Relaxed structures from a DFT study of these cases:
- H2O adsorbed on a full inhibitor layer of acetylacetone (enol) (bound by Hacac → C5H7O2* + ½ H2; 3.4 per nm²) on bare TiN(100)
- the reaction C5H7O2* + H2O → Hacac + OH* at a full inhibitor layer of acetylacetone (enol) (bound by Hacac → C5H7O2* + ½ H2; 3.4 per nm²) on bare TiN(100)

They can include metastable forms and reference structures, such as a clean host or a free molecule. Learned potentials proposed many of the starting structures, and made any amorphous part.

A slab (C30H44N80O13Ti80), relaxed in r2SCAN+rVV10 with the first 80 atoms held:
247
Lattice="13.3585 0 0 0 13.3585 0 0 0 27.5" pbc="T T F"
N 0 0 6
N 6.679 0 6
Ti 4.676 0.668 6
Ti 11.355 0.668 6
N 2.672 1.336 6
N 9.351 1.336 6
Ti 0.668 2.004 6
Ti 7.347 2.004 6
N 5.343 2.672 6
N 12.023 2.672 6
Ti 3.34 3.34 6
Ti 10.019 3.34 6
N 1.336 4.008 6
N 8.015 4.008 6
Ti 6.011 4.676 6
Ti 12.691 4.676 6
N 4.008 5.343 6
N 10.687 5.343 6
Ti 2.004 6.011 6
Ti 8.683 6.011 6
N 0 6.679 6
N 6.679 6.679 6
Ti 4.676 7.347 6
Ti 11.355 7.347 6
N 2.672 8.015 6
N 9.351 8.015 6
Ti 0.668 8.683 6
Ti 7.347 8.683 6
N 5.343 9.351 6
N 12.023 9.351 6
Ti 3.34 10.019 6
Ti 10.019 10.019 6
N 1.336 10.687 6
N 8.015 10.687 6
Ti 6.011 11.355 6
Ti 12.691 11.355 6
N 4.008 12.023 6
N 10.687 12.023 6
Ti 2.004 12.691 6
Ti 8.683 12.691 6
Ti 0 0 8.112
Ti 6.679 0 8.112
N 4.676 0.668 8.112
N 11.355 0.668 8.112
Ti 2.672 1.336 8.112
Ti 9.351 1.336 8.112
N 0.668 2.004 8.112
N 7.347 2.004 8.112
Ti 5.343 2.672 8.112
Ti 12.023 2.672 8.112
N 3.34 3.34 8.112
N 10.019 3.34 8.112
Ti 1.336 4.008 8.112
Ti 8.015 4.008 8.112
N 6.011 4.676 8.112
N 12.691 4.676 8.112
Ti 4.008 5.343 8.112
Ti 10.687 5.343 8.112
N 2.004 6.011 8.112
N 8.683 6.011 8.112
Ti 0 6.679 8.112
Ti 6.679 6.679 8.112
N 4.676 7.347 8.112
N 11.355 7.347 8.112
Ti 2.672 8.015 8.112
Ti 9.351 8.015 8.112
N 0.668 8.683 8.112
N 7.347 8.683 8.112
Ti 5.343 9.351 8.112
Ti 12.023 9.351 8.112
N 3.34 10.019 8.112
N 10.019 10.019 8.112
Ti 1.336 10.687 8.112
Ti 8.015 10.687 8.112
N 6.011 11.355 8.112
N 12.691 11.355 8.112
Ti 4.008 12.023 8.112
Ti 10.687 12.023 8.112
N 2.004 12.691 8.112
N 8.683 12.691 8.112
N -0.001 0 10.242
N 6.679 0.001 10.24
Ti 4.642 0.657 10.22
Ti 11.32 0.657 10.224
Ti 0.702 2.006 10.226
Ti 7.379 2.006 10.227
N 5.343 2.671 10.234
N 12.022 2.67 10.233
Ti 3.309 3.334 10.23
Ti 9.988 3.332 10.225
Ti 6.043 4.687 10.214
Ti 12.723 4.683 10.22
N 4.008 5.341 10.24
N 10.688 5.344 10.241
Ti 1.983 6.022 10.227
Ti 8.66 6.02 10.222
Ti 4.674 7.351 10.231
Ti 11.357 7.367 10.234
Ti 0.682 8.671 10.238
Ti 7.375 8.672 10.223
N 5.345 9.35 10.24
N 12.025 9.352 10.234
Ti 3.314 10.032 10.224
Ti 10.009 10.037 10.235
Ti 6.015 11.35 10.231
Ti 12.692 11.338 10.234
Ti 2.027 12.683 10.227
Ti 8.707 12.681 10.231
N 2.673 1.332 10.268
N 9.352 1.332 10.265
N 1.335 4.012 10.256
N 8.014 4.011 10.257
N 6.673 6.687 10.257
N 13.351 6.684 10.263
N 2.674 8.015 10.262
N 9.357 8.017 10.259
N 1.331 10.687 10.264
N 8.014 10.687 10.263
N 4.015 12.016 10.259
N 10.695 12.02 10.269
Ti 5.338 2.673 12.204
Ti 12.02 2.676 12.205
Ti 10.676 5.343 12.216
Ti 4.008 5.352 12.22
Ti 5.345 9.348 12.22
Ti 6.68 13.349 12.216
Ti 0.002 13.351 12.215
N 4.702 0.673 12.323
N 11.379 0.677 12.331
N 0.656 1.998 12.337
N 7.329 1.999 12.336
N 5.983 4.673 12.304
N 12.662 4.67 12.319
N 2.015 6.005 12.309
N 8.697 6.009 12.31
N 4.671 7.344 12.326
N 11.349 7.329 12.303
N 0.661 8.678 12.301
N 7.338 8.686 12.296
Ti 12.036 9.373 12.293
N 3.356 10.008 12.295
N 10.03 10.019 12.297
N 6.018 11.353 12.324
N 12.697 11.368 12.321
N 1.994 12.695 12.308
N 8.67 12.696 12.313
Ti 2.678 1.327 12.426
Ti 9.347 1.34 12.416
N 3.359 3.35 12.358
N 10.033 3.353 12.355
Ti 1.351 3.997 12.379
Ti 8.017 4.008 12.386
Ti 13.35 6.648 12.379
Ti 6.688 6.674 12.396
Ti 2.674 8.013 12.423
Ti 9.354 8.012 12.393
Ti 1.349 10.685 12.426
Ti 8.017 10.68 12.427
Ti 4.008 12.025 12.407
Ti 10.685 12.039 12.434
O 2.819 1.247 14.418
O 9.447 1.295 14.398
O 1.091 4.178 14.364
O 7.73 4.185 14.369
O 6.589 6.789 14.395
O 2.615 8.031 14.372
O 9.369 8.064 14.378
O 12.016 9.209 14.41
O 1.37 10.636 14.37
O 8.032 10.63 14.379
O 4.054 11.995 14.367
O 10.725 12.027 14.426
O 13.152 6.811 14.517
H 12.52 8.361 14.543
H 11.082 8.986 14.58
H 12.321 2.139 14.807
H 5.58 2.203 14.851
H 0.666 1.807 15.119
H 7.272 1.869 15.204
C 0.153 3.89 15.169
C 6.774 3.955 15.175
C 13.19 2.443 15.409
C 10.002 1.356 15.541
C 6.438 2.518 15.462
C 6.093 6.335 15.472
C 3.345 1.252 15.577
H 10.084 3.487 15.603
C 12.773 6.246 15.605
C 2.275 8.074 15.596
C 8.995 8.09 15.603
C 1.408 10.438 15.62
C 8.114 10.449 15.631
C 4.25 12.268 15.587
C 10.9 12.365 15.635
H 3.347 3.382 15.738
C 6.039 4.97 15.804
C 12.783 4.868 15.859
H 4.877 8.026 15.938
H 5.448 10.534 15.944
H 3.311 6.247 15.981
H 9.986 6.232 15.978
H 7.021 12.244 16.037
H 0.36 12.262 16.009
C 4.019 0.171 16.16
C 10.674 0.295 16.153
H 8.263 6.19 16.25
C 1.758 9.217 16.223
C 8.491 9.234 16.234
H 12.073 10.652 16.16
C 9.871 2.659 16.283
H 1.596 6.164 16.274
H 12.896 2.26 16.443
C 3.171 2.515 16.38
C 2.47 6.81 16.385
C 9.153 6.812 16.376
C 5.593 7.368 16.437
H 11.552 7.845 16.429
H 6.126 2.366 16.496
C 4.681 11.12 16.454
C 1.103 11.625 16.491
C 7.802 11.637 16.498
H 8.841 2.797 16.621
H 3.825 10.455 16.597
C 11.309 11.289 16.6
H 2.007 12.227 16.608
H 8.686 12.275 16.575
H 2.138 2.594 16.73
H 12.22 4.538 16.724
H 5.423 4.689 16.65
C 12.341 7.153 16.726
H 6.442 7.995 16.721
H 10.444 10.644 16.785
H 13.197 7.773 17.003
H 10.529 2.704 17.15
H 4.321 0.293 17.193
H 10.987 0.456 17.177
H 3.829 2.545 17.247
H 5.146 6.935 17.329
H 1.653 9.169 17.301
H 8.383 9.181 17.312
H 2.621 7.004 17.447
H 9.295 6.99 17.443
H 5.042 11.444 17.428
H 0.757 11.332 17.482
H 7.504 11.347 17.505
H 11.643 11.701 17.55
H 12.008 6.588 17.595

A slab (C30H44N80O13Ti80), relaxed in r2SCAN+rVV10 with the first 80 atoms held:
247
Lattice="13.3585 0 0 0 13.3585 0 0 0 27.5" pbc="T T F"
N 0 0 6
N 6.679 0 6
Ti 4.676 0.668 6
Ti 11.355 0.668 6
N 2.672 1.336 6
N 9.351 1.336 6
Ti 0.668 2.004 6
Ti 7.347 2.004 6
N 5.343 2.672 6
N 12.023 2.672 6
Ti 3.34 3.34 6
Ti 10.019 3.34 6
N 1.336 4.008 6
N 8.015 4.008 6
Ti 6.011 4.676 6
Ti 12.691 4.676 6
N 4.008 5.343 6
N 10.687 5.343 6
Ti 2.004 6.011 6
Ti 8.683 6.011 6
N 0 6.679 6
N 6.679 6.679 6
Ti 4.676 7.347 6
Ti 11.355 7.347 6
N 2.672 8.015 6
N 9.351 8.015 6
Ti 0.668 8.683 6
Ti 7.347 8.683 6
N 5.343 9.351 6
N 12.023 9.351 6
Ti 3.34 10.019 6
Ti 10.019 10.019 6
N 1.336 10.687 6
N 8.015 10.687 6
Ti 6.011 11.355 6
Ti 12.691 11.355 6
N 4.008 12.023 6
N 10.687 12.023 6
Ti 2.004 12.691 6
Ti 8.683 12.691 6
Ti 0 0 8.112
Ti 6.679 0 8.112
N 4.676 0.668 8.112
N 11.355 0.668 8.112
Ti 2.672 1.336 8.112
Ti 9.351 1.336 8.112
N 0.668 2.004 8.112
N 7.347 2.004 8.112
Ti 5.343 2.672 8.112
Ti 12.023 2.672 8.112
N 3.34 3.34 8.112
N 10.019 3.34 8.112
Ti 1.336 4.008 8.112
Ti 8.015 4.008 8.112
N 6.011 4.676 8.112
N 12.691 4.676 8.112
Ti 4.008 5.343 8.112
Ti 10.687 5.343 8.112
N 2.004 6.011 8.112
N 8.683 6.011 8.112
Ti 0 6.679 8.112
Ti 6.679 6.679 8.112
N 4.676 7.347 8.112
N 11.355 7.347 8.112
Ti 2.672 8.015 8.112
Ti 9.351 8.015 8.112
N 0.668 8.683 8.112
N 7.347 8.683 8.112
Ti 5.343 9.351 8.112
Ti 12.023 9.351 8.112
N 3.34 10.019 8.112
N 10.019 10.019 8.112
Ti 1.336 10.687 8.112
Ti 8.015 10.687 8.112
N 6.011 11.355 8.112
N 12.691 11.355 8.112
Ti 4.008 12.023 8.112
Ti 10.687 12.023 8.112
N 2.004 12.691 8.112
N 8.683 12.691 8.112
N 0 0.002 10.243
N 6.679 0.003 10.239
Ti 4.645 0.654 10.217
Ti 11.335 0.652 10.224
N 2.673 1.333 10.248
Ti 0.691 1.99 10.235
Ti 7.377 2.009 10.227
N 5.342 2.672 10.236
N 12.021 2.672 10.24
Ti 3.304 3.343 10.228
Ti 9.984 3.338 10.227
Ti 6.048 4.685 10.218
Ti 12.728 4.687 10.219
N 4.008 5.341 10.239
N 10.687 5.341 10.242
Ti 1.979 6.019 10.223
Ti 8.659 6.02 10.228
Ti 4.672 7.35 10.228
Ti 11.347 7.352 10.229
Ti 0.691 8.666 10.223
Ti 7.373 8.668 10.225
N 5.344 9.35 10.24
N 12.023 9.356 10.244
Ti 3.316 10.034 10.223
Ti 9.994 10.036 10.226
Ti 6.02 11.348 10.229
Ti 12.698 11.368 10.247
Ti 2.013 12.682 10.232
Ti 8.706 12.682 10.226
N 9.354 1.333 10.259
N 1.333 4.006 10.269
N 8.014 4.011 10.268
N 6.672 6.685 10.259
N 13.35 6.685 10.257
N 2.677 8.014 10.254
N 9.356 8.017 10.263
N 1.329 10.684 10.266
N 8.011 10.687 10.262
N 4.014 12.017 10.258
N 10.695 12.018 10.266
Ti 5.349 2.67 12.204
Ti 12.023 2.669 12.206
Ti 4.004 5.343 12.215
Ti 10.686 5.35 12.217
Ti 5.339 9.354 12.219
Ti 12.019 9.355 12.223
Ti 6.679 13.35 12.217
N 4.698 0.675 12.323
N 11.375 0.68 12.313
Ti 2.682 1.357 12.347
N 0.656 2.002 12.34
N 10.031 3.35 12.345
N 5.984 4.671 12.321
N 12.661 4.67 12.323
N 2.013 5.999 12.3
N 8.694 6.007 12.308
N 4.673 7.345 12.317
N 11.349 7.348 12.322
N 0.657 8.693 12.304
N 7.334 8.691 12.295
N 3.349 10.012 12.307
N 10.032 10.018 12.302
N 12.696 11.345 12.341
N 6.013 11.357 12.327
N 2.013 12.68 12.272
N 8.666 12.695 12.301
Ti 13.357 13.352 12.312
Ti 9.338 1.348 12.395
N 7.326 1.994 12.353
N 3.352 3.345 12.354
Ti 1.322 4.015 12.432
Ti 8.008 4.017 12.425
Ti 0.003 6.682 12.399
Ti 6.679 6.68 12.405
Ti 2.676 8.012 12.397
Ti 9.352 8.02 12.425
Ti 1.346 10.654 12.395
Ti 8.011 10.682 12.424
Ti 4.004 12.031 12.392
Ti 10.68 12.034 12.415
O 2.658 8.014 14.33
O 2.806 1.136 14.386
O 9.521 1.214 14.366
O 1.123 4.085 14.43
O 7.822 4.102 14.415
O 6.621 6.728 14.373
O 13.307 6.729 14.361
O 9.336 8.05 14.373
O 8.052 10.655 14.375
O 4.067 11.937 14.402
O 10.739 12.015 14.407
O 0.337 13.242 14.433
O 1.337 10.745 14.502
H 0.622 12.294 14.511
H 1.179 0.368 14.572
H 4.871 3.175 14.963
H 11.493 3.209 15.021
C 3.733 1.385 15.238
C 10.36 1.43 15.299
H 3.164 3.449 15.268
H 9.812 3.502 15.395
C 4.01 2.826 15.548
C 0.503 4.064 15.544
C 7.197 4.05 15.523
C 4.49 12.381 15.508
C 11.104 12.428 15.547
H 7.107 1.917 15.586
C 10.655 2.861 15.639
C 6.339 6.411 15.566
C 13.013 6.431 15.556
C 2.547 8.118 15.583
C 9.192 8.202 15.624
C 8.322 10.567 15.612
H 0.104 1.973 15.725
C 1.71 10.515 15.712
C 4.469 0.384 15.875
H 3.615 6.297 15.924
H 5.13 8.135 15.938
H 11.797 8.156 15.894
C 11.016 0.403 15.982
H 10.228 6.371 16.024
H 5.742 10.719 15.979
H 12.399 10.784 15.967
H 7.359 12.443 15.972
C 6.5 5.121 16.1
C 13.171 5.148 16.105
C 2.189 9.308 16.236
C 8.793 9.4 16.236
C 7.274 2.748 16.276
C 0.556 2.774 16.318
H 1.923 6.242 16.374
C 2.813 6.876 16.384
C 12.553 7.568 16.42
C 8.105 11.803 16.441
H 2.335 12.435 16.42
H 1.591 2.481 16.498
H 8.549 6.379 16.525
C 9.453 6.991 16.477
C 5.883 7.534 16.452
C 5 11.352 16.47
C 11.629 11.371 16.473
H 9.026 12.388 16.493
H 4.281 2.975 16.594
H 0.045 8.234 16.588
H 6.736 8.195 16.631
H 0.632 12.146 16.639
H 5.052 0.67 16.743
H 8.275 2.609 16.688
H 10.967 2.988 16.676
H 4.167 10.695 16.731
H 10.812 10.677 16.687
C 1.605 11.665 16.684
H 11.551 0.661 16.888
H 6.557 2.705 17.095
H 6.118 4.963 17.102
H 12.793 5.007 17.11
H 0.033 2.844 17.27
H 2.289 9.286 17.314
H 8.838 9.422 17.319
H 3.06 7.097 17.422
H 5.496 7.185 17.407
H 12.166 7.237 17.381
H 5.416 11.788 17.375
H 12.009 11.775 17.41
H 9.734 7.258 17.495
H 7.807 11.561 17.461
H 1.801 11.346 17.707

A slab (C30H42N80O12Ti80), relaxed in r2SCAN+rVV10 with the first 80 atoms held:
244
Lattice="13.3585 0 0 0 13.3585 0 0 0 27.5" pbc="T T F"
N 0 0 6
N 6.679 0 6
Ti 4.676 0.668 6
Ti 11.355 0.668 6
N 2.672 1.336 6
N 9.351 1.336 6
Ti 0.668 2.004 6
Ti 7.347 2.004 6
N 5.343 2.672 6
N 12.023 2.672 6
Ti 3.34 3.34 6
Ti 10.019 3.34 6
N 1.336 4.008 6
N 8.015 4.008 6
Ti 6.011 4.676 6
Ti 12.691 4.676 6
N 4.008 5.343 6
N 10.687 5.343 6
Ti 2.004 6.011 6
Ti 8.683 6.011 6
N 0 6.679 6
N 6.679 6.679 6
Ti 4.676 7.347 6
Ti 11.355 7.347 6
N 2.672 8.015 6
N 9.351 8.015 6
Ti 0.668 8.683 6
Ti 7.347 8.683 6
N 5.343 9.351 6
N 12.023 9.351 6
Ti 3.34 10.019 6
Ti 10.019 10.019 6
N 1.336 10.687 6
N 8.015 10.687 6
Ti 6.011 11.355 6
Ti 12.691 11.355 6
N 4.008 12.023 6
N 10.687 12.023 6
Ti 2.004 12.691 6
Ti 8.683 12.691 6
Ti 0 0 8.112
Ti 6.679 0 8.112
N 4.676 0.668 8.112
N 11.355 0.668 8.112
Ti 2.672 1.336 8.112
Ti 9.351 1.336 8.112
N 0.668 2.004 8.112
N 7.347 2.004 8.112
Ti 5.343 2.672 8.112
Ti 12.023 2.672 8.112
N 3.34 3.34 8.112
N 10.019 3.34 8.112
Ti 1.336 4.008 8.112
Ti 8.015 4.008 8.112
N 6.011 4.676 8.112
N 12.691 4.676 8.112
Ti 4.008 5.343 8.112
Ti 10.687 5.343 8.112
N 2.004 6.011 8.112
N 8.683 6.011 8.112
Ti 0 6.679 8.112
Ti 6.679 6.679 8.112
N 4.676 7.347 8.112
N 11.355 7.347 8.112
Ti 2.672 8.015 8.112
Ti 9.351 8.015 8.112
N 0.668 8.683 8.112
N 7.347 8.683 8.112
Ti 5.343 9.351 8.112
Ti 12.023 9.351 8.112
N 3.34 10.019 8.112
N 10.019 10.019 8.112
Ti 1.336 10.687 8.112
Ti 8.015 10.687 8.112
N 6.011 11.355 8.112
N 12.691 11.355 8.112
Ti 4.008 12.023 8.112
Ti 10.687 12.023 8.112
N 2.004 12.691 8.112
N 8.683 12.691 8.112
N -0.001 0.003 10.24
N 6.678 0.003 10.24
Ti 4.641 0.658 10.216
Ti 11.32 0.658 10.216
Ti 0.699 2.008 10.231
Ti 7.379 2.008 10.232
N 5.344 2.672 10.236
N 12.023 2.672 10.236
Ti 3.307 3.339 10.229
Ti 9.986 3.339 10.229
Ti 6.047 4.686 10.221
Ti 12.726 4.686 10.221
N 4.009 5.342 10.241
N 10.688 5.341 10.241
Ti 1.981 6.019 10.228
Ti 8.66 6.019 10.228
Ti 4.67 7.353 10.232
Ti 11.349 7.353 10.232
Ti 0.694 8.666 10.224
Ti 7.373 8.666 10.224
N 5.343 9.351 10.241
N 12.022 9.351 10.241
Ti 3.312 10.034 10.223
Ti 9.991 10.034 10.223
Ti 6.015 11.35 10.231
Ti 12.695 11.35 10.231
Ti 2.026 12.68 10.225
Ti 8.705 12.68 10.225
N 2.672 1.333 10.259
N 9.351 1.333 10.259
N 1.335 4.01 10.269
N 8.014 4.01 10.269
N 6.672 6.685 10.26
N 13.351 6.685 10.26
N 2.677 8.015 10.263
N 9.356 8.015 10.263
N 1.329 10.686 10.261
N 8.009 10.687 10.261
N 4.015 12.017 10.258
N 10.694 12.017 10.258
Ti 5.348 2.67 12.207
Ti 12.028 2.67 12.207
Ti 4.007 5.352 12.217
Ti 10.686 5.352 12.217
Ti 5.343 9.352 12.221
Ti 12.022 9.352 12.221
Ti 0.003 13.351 12.219
Ti 6.682 13.35 12.219
N 4.702 0.672 12.306
N 11.381 0.672 12.306
N 3.355 3.346 12.342
N 10.034 3.346 12.342
N 5.986 4.669 12.325
N 12.666 4.669 12.325
N 2.017 6.007 12.307
N 8.697 6.007 12.307
N 4.672 7.348 12.325
N 11.351 7.348 12.325
N 0.654 8.691 12.298
N 7.333 8.691 12.298
N 3.352 10.016 12.294
N 10.031 10.016 12.293
N 6.015 11.357 12.327
N 12.694 11.357 12.327
N 1.989 12.694 12.304
N 8.668 12.695 12.304
Ti 2.665 1.342 12.39
Ti 9.344 1.341 12.391
N 0.651 1.991 12.362
N 7.33 1.992 12.362
Ti 1.333 4.012 12.428
Ti 8.012 4.012 12.428
Ti 0.003 6.677 12.407
Ti 6.683 6.677 12.407
Ti 2.671 8.021 12.428
Ti 9.35 8.021 12.428
Ti 1.329 10.683 12.423
Ti 8.009 10.683 12.423
Ti 4.001 12.03 12.397
Ti 10.68 12.03 12.397
O 2.933 1.167 14.374
O 9.612 1.167 14.375
O 1.196 4.096 14.419
O 7.877 4.097 14.419
O 6.639 6.704 14.368
O 13.318 6.704 14.369
O 2.665 8.056 14.378
O 9.345 8.056 14.378
O 1.391 10.662 14.373
O 8.07 10.662 14.372
O 4.103 11.934 14.393
O 10.782 11.934 14.392
H 5.068 3.158 14.875
H 11.744 3.16 14.874
C 3.882 1.402 15.188
C 10.561 1.401 15.188
H 3.371 3.484 15.213
H 10.048 3.483 15.217
C 4.207 2.84 15.48
C 10.885 2.839 15.48
C 4.591 12.386 15.473
C 11.27 12.385 15.472
C 0.648 4.077 15.567
C 7.327 4.078 15.567
C 6.421 6.421 15.582
C 13.1 6.42 15.582
C 2.58 8.243 15.63
C 9.259 8.243 15.63
C 1.724 10.612 15.597
C 8.403 10.612 15.596
H 0.615 1.947 15.706
H 7.316 1.948 15.704
C 4.622 0.39 15.817
C 11.302 0.39 15.816
H 5.208 8.144 15.939
H 11.888 8.143 15.94
H 5.831 10.709 15.925
H 12.512 10.71 15.924
H 3.613 6.411 16.037
H 10.29 6.41 16.037
H 0.777 12.497 15.951
H 7.454 12.496 15.95
C 6.642 5.154 16.148
C 13.322 5.153 16.148
C 2.216 9.46 16.23
C 8.896 9.46 16.229
C 0.805 2.804 16.357
C 7.486 2.806 16.359
C 5.108 11.354 16.429
C 11.788 11.354 16.428
C 1.551 11.874 16.398
C 8.23 11.874 16.397
H 2.472 12.459 16.376
H 9.15 12.461 16.374
H 4.508 2.992 16.517
H 11.19 2.991 16.517
C 2.864 7.052 16.504
C 9.543 7.053 16.504
C 5.976 7.561 16.451
C 12.656 7.559 16.452
H 1.956 6.453 16.606
H 8.634 6.455 16.608
H 0.149 8.23 16.601
H 6.828 8.231 16.6
H 5.232 0.673 16.667
H 11.913 0.673 16.666
H 1.837 2.705 16.703
H 8.512 2.72 16.723
H 4.269 10.713 16.711
H 10.949 10.711 16.709
H 0.146 2.773 17.224
H 6.813 2.768 17.215
H 6.32 5.022 17.174
H 13.001 5.021 17.175
H 2.305 9.506 17.309
H 8.985 9.507 17.309
H 5.551 11.789 17.322
H 12.229 11.788 17.322
H 5.612 7.232 17.422
H 12.291 7.229 17.423
H 1.311 11.664 17.441
H 7.992 11.664 17.44
H 3.191 7.345 17.501
H 9.871 7.345 17.501

A slab (C25H36N80O11Ti80), relaxed in r2SCAN+rVV10 with the first 80 atoms held:
232
Lattice="13.3585 0 0 0 13.3585 0 0 0 27.5" pbc="T T F"
N 0 0 6
N 6.679 0 6
Ti 4.676 0.668 6
Ti 11.355 0.668 6
N 2.672 1.336 6
N 9.351 1.336 6
Ti 0.668 2.004 6
Ti 7.347 2.004 6
N 5.343 2.672 6
N 12.023 2.672 6
Ti 3.34 3.34 6
Ti 10.019 3.34 6
N 1.336 4.008 6
N 8.015 4.008 6
Ti 6.011 4.676 6
Ti 12.691 4.676 6
N 4.008 5.343 6
N 10.687 5.343 6
Ti 2.004 6.011 6
Ti 8.683 6.011 6
N 0 6.679 6
N 6.679 6.679 6
Ti 4.676 7.347 6
Ti 11.355 7.347 6
N 2.672 8.015 6
N 9.351 8.015 6
Ti 0.668 8.683 6
Ti 7.347 8.683 6
N 5.343 9.351 6
N 12.023 9.351 6
Ti 3.34 10.019 6
Ti 10.019 10.019 6
N 1.336 10.687 6
N 8.015 10.687 6
Ti 6.011 11.355 6
Ti 12.691 11.355 6
N 4.008 12.023 6
N 10.687 12.023 6
Ti 2.004 12.691 6
Ti 8.683 12.691 6
Ti 0 0 8.112
Ti 6.679 0 8.112
N 4.676 0.668 8.112
N 11.355 0.668 8.112
Ti 2.672 1.336 8.112
Ti 9.351 1.336 8.112
N 0.668 2.004 8.112
N 7.347 2.004 8.112
Ti 5.343 2.672 8.112
Ti 12.023 2.672 8.112
N 3.34 3.34 8.112
N 10.019 3.34 8.112
Ti 1.336 4.008 8.112
Ti 8.015 4.008 8.112
N 6.011 4.676 8.112
N 12.691 4.676 8.112
Ti 4.008 5.343 8.112
Ti 10.687 5.343 8.112
N 2.004 6.011 8.112
N 8.683 6.011 8.112
Ti 0 6.679 8.112
Ti 6.679 6.679 8.112
N 4.676 7.347 8.112
N 11.355 7.347 8.112
Ti 2.672 8.015 8.112
Ti 9.351 8.015 8.112
N 0.668 8.683 8.112
N 7.347 8.683 8.112
Ti 5.343 9.351 8.112
Ti 12.023 9.351 8.112
N 3.34 10.019 8.112
N 10.019 10.019 8.112
Ti 1.336 10.687 8.112
Ti 8.015 10.687 8.112
N 6.011 11.355 8.112
N 12.691 11.355 8.112
Ti 4.008 12.023 8.112
Ti 10.687 12.023 8.112
N 2.004 12.691 8.112
N 8.683 12.691 8.112
N 6.683 0 10.238
Ti 11.359 0.641 10.237
Ti 4.672 0.669 10.222
N 2.672 1.335 10.234
Ti 0.669 1.99 10.217
Ti 7.374 2.006 10.225
N 5.341 2.676 10.234
N 12.016 2.673 10.238
Ti 9.985 3.33 10.232
Ti 3.308 3.359 10.225
Ti 6.046 4.678 10.22
Ti 12.731 4.686 10.216
N 4.01 5.344 10.243
N 10.688 5.338 10.24
Ti 1.982 6.028 10.221
Ti 8.66 6.022 10.225
Ti 4.674 7.346 10.237
Ti 11.351 7.349 10.226
Ti 0.693 8.672 10.227
Ti 7.372 8.665 10.222
N 5.343 9.348 10.242
N 12.023 9.359 10.246
Ti 3.308 10.016 10.22
Ti 9.99 10.037 10.227
Ti 6.043 11.338 10.222
Ti 12.706 11.375 10.237
N 4.007 12.018 10.239
Ti 1.968 12.687 10.213
Ti 8.698 12.693 10.232
N 13.354 0.003 10.261
N 9.362 1.33 10.272
N 1.335 4.008 10.265
N 8.016 4.009 10.262
N 6.672 6.682 10.261
N 13.352 6.687 10.255
N 2.679 8.013 10.262
N 9.358 8.015 10.259
N 1.331 10.684 10.265
N 8.015 10.685 10.264
N 10.693 12.017 10.267
Ti 2.672 1.348 12.221
Ti 5.334 2.658 12.213
Ti 12.024 2.675 12.206
Ti 4.009 5.341 12.227
Ti 10.682 5.349 12.216
Ti 5.339 9.347 12.223
Ti 12.026 9.344 12.22
Ti 4.018 12.034 12.213
Ti 6.673 13.35 12.222
N 11.375 0.678 12.319
N 0.671 2.016 12.295
N 7.33 1.991 12.339
N 5.981 4.67 12.309
N 12.667 4.667 12.318
N 2.013 6.003 12.293
N 8.698 6.003 12.306
N 4.676 7.344 12.334
N 11.354 7.346 12.318
N 0.655 8.691 12.299
N 7.336 8.682 12.288
N 3.368 10.026 12.316
N 10.035 10.011 12.297
N 12.699 11.345 12.329
N 2.017 12.707 12.323
N 8.664 12.694 12.308
N 4.672 0.665 12.395
Ti 9.339 1.338 12.421
N 3.351 3.334 12.373
N 10.034 3.352 12.361
Ti 1.34 4.02 12.43
Ti 8.014 4.003 12.402
Ti 0 6.673 12.394
Ti 6.687 6.675 12.413
Ti 2.67 8.014 12.418
Ti 9.361 8.021 12.414
Ti 1.346 10.683 12.422
Ti 8.007 10.678 12.427
N 5.991 11.36 12.357
Ti 10.676 12.021 12.41
Ti 0.012 0.003 12.547
O 0.072 0.12 14.399
O 9.484 1.253 14.412
O 1.19 4.089 14.401
O 7.722 4.117 14.372
O 13.312 6.687 14.352
O 6.646 6.761 14.403
O 2.643 7.96 14.375
O 9.365 8.037 14.357
O 1.539 10.602 14.374
O 8.04 10.587 14.37
O 10.668 12.005 14.386
H 12.627 0.385 14.868
H 5.63 2.201 14.946
C 6.825 3.948 15.26
H 7.292 1.86 15.424
C 10.158 1.344 15.488
H 10.86 3.349 15.487
C 0.604 4.047 15.531
C 6.271 6.361 15.547
C 2.104 10.623 15.515
C 11.048 12.349 15.543
C 6.451 2.53 15.603
C 13.063 6.39 15.555
C 2.665 8.19 15.621
C 9.205 8.154 15.608
C 8.251 10.477 15.616
H 3.076 12.502 15.613
H 0.635 1.917 15.666
H 12.668 11.003 15.711
C 6.202 5.008 15.928
H 11.865 8.119 15.922
H 10.313 6.37 16.03
H 1.378 12.57 16.011
H 8.178 12.568 15.99
C 10.843 0.275 16.087
C 10.237 2.705 16.12
H 9.253 3.174 16.146
C 13.241 5.106 16.101
H 3.561 6.301 16.076
H 5.23 8.153 16.089
C 8.785 9.338 16.237
C 2.54 9.472 16.182
C 2.279 11.971 16.151
C 0.801 2.781 16.316
H 8.592 6.242 16.306
C 11.815 11.319 16.319
C 9.45 6.912 16.42
C 12.639 7.537 16.428
C 7.808 11.649 16.448
H 6.713 11.697 16.44
C 2.838 6.994 16.511
C 5.924 7.435 16.534
H 11.177 10.446 16.475
H 6.084 2.44 16.626
H 1.844 2.728 16.645
H 1.891 6.453 16.571
H 0.138 8.208 16.555
H 5.656 4.776 16.834
H 6.835 7.993 16.76
H 11.285 0.465 17.057
H 10.674 2.678 17.117
H 12.899 4.96 17.119
H 0.156 2.728 17.192
H 2.799 9.576 17.229
H 2.563 11.901 17.2
H 8.808 9.346 17.32
H 12.167 11.691 17.281
H 12.288 7.22 17.408
H 5.511 7.035 17.457
H 9.589 7.124 17.48
H 3.139 7.272 17.52
H 8.152 11.589 17.48
